Relaxed point defects in IrNi2Pd7 (P4/mmm)

Each is one defect in a periodic cell, named by the atoms that it adds and removes. Nearby atoms may have rearranged, and its site needn't be the most stable one. Unless it was free, the lattice is the bulk crystal's, which may come from another functional.

One interstitial H atom (HIr5Ni10Pd35, net moment 6.7 μB), relaxed in r2SCAN with the lattice free:
51
Lattice="5.4646 -2.7319 0 2.7323 5.464 0 0 0 18.8912" pbc="T T T"
Ir 0.002 0 0.011
Ir 2.735 0 0.009
Ir 5.467 0 0.011
Ir 2.734 2.731 0.009
Ir 5.468 2.732 0.009
Ni 4.1 -1.366 1.676
Ni 1.37 1.365 1.676
Ni 4.101 1.366 1.675
Ni 6.833 1.366 1.676
Ni 4.101 4.097 1.675
Pd 0.002 0 3.407
Pd 2.735 0 3.407
Pd 5.467 0 3.407
Pd 2.735 2.732 3.408
Pd 5.467 2.732 3.408
Pd 4.101 -1.366 5.43
Pd 1.369 1.365 5.43
Pd 4.101 1.365 5.43
Pd 6.833 1.366 5.43
Pd 4.101 4.098 5.43
Pd 0.005 0.002 7.431
Pd 2.735 0 7.43
Pd 5.464 -0.002 7.431
Pd 2.733 2.733 7.426
Pd 5.469 2.73 7.426
Pd 4.096 -1.364 9.414
Pd 1.373 1.363 9.414
Pd 4.097 1.372 9.408
Pd 6.833 1.366 9.4
Pd 4.105 4.092 9.408
Pd 2.735 0 11.417
Pd 5.472 0.055 11.381
Pd 2.742 2.714 11.418
Pd 5.46 2.75 11.418
Pd 2.73 5.409 11.381
H 5.467 -1.366 12.443
Pd 4.043 -1.36 13.495
Pd 1.426 1.36 13.495
Pd 4.119 1.374 13.452
Pd 6.833 1.366 13.453
Pd 4.083 4.089 13.452
Pd 2.735 0 15.507
Pd 5.468 0.004 15.489
Pd 2.74 2.735 15.497
Pd 5.462 2.728 15.497
Pd 2.734 5.459 15.489
Ni 4.106 -1.369 17.228
Ni 1.363 1.368 17.228
Ni 4.101 1.364 17.231
Ni 6.833 1.366 17.228
Ni 4.101 4.1 17.231
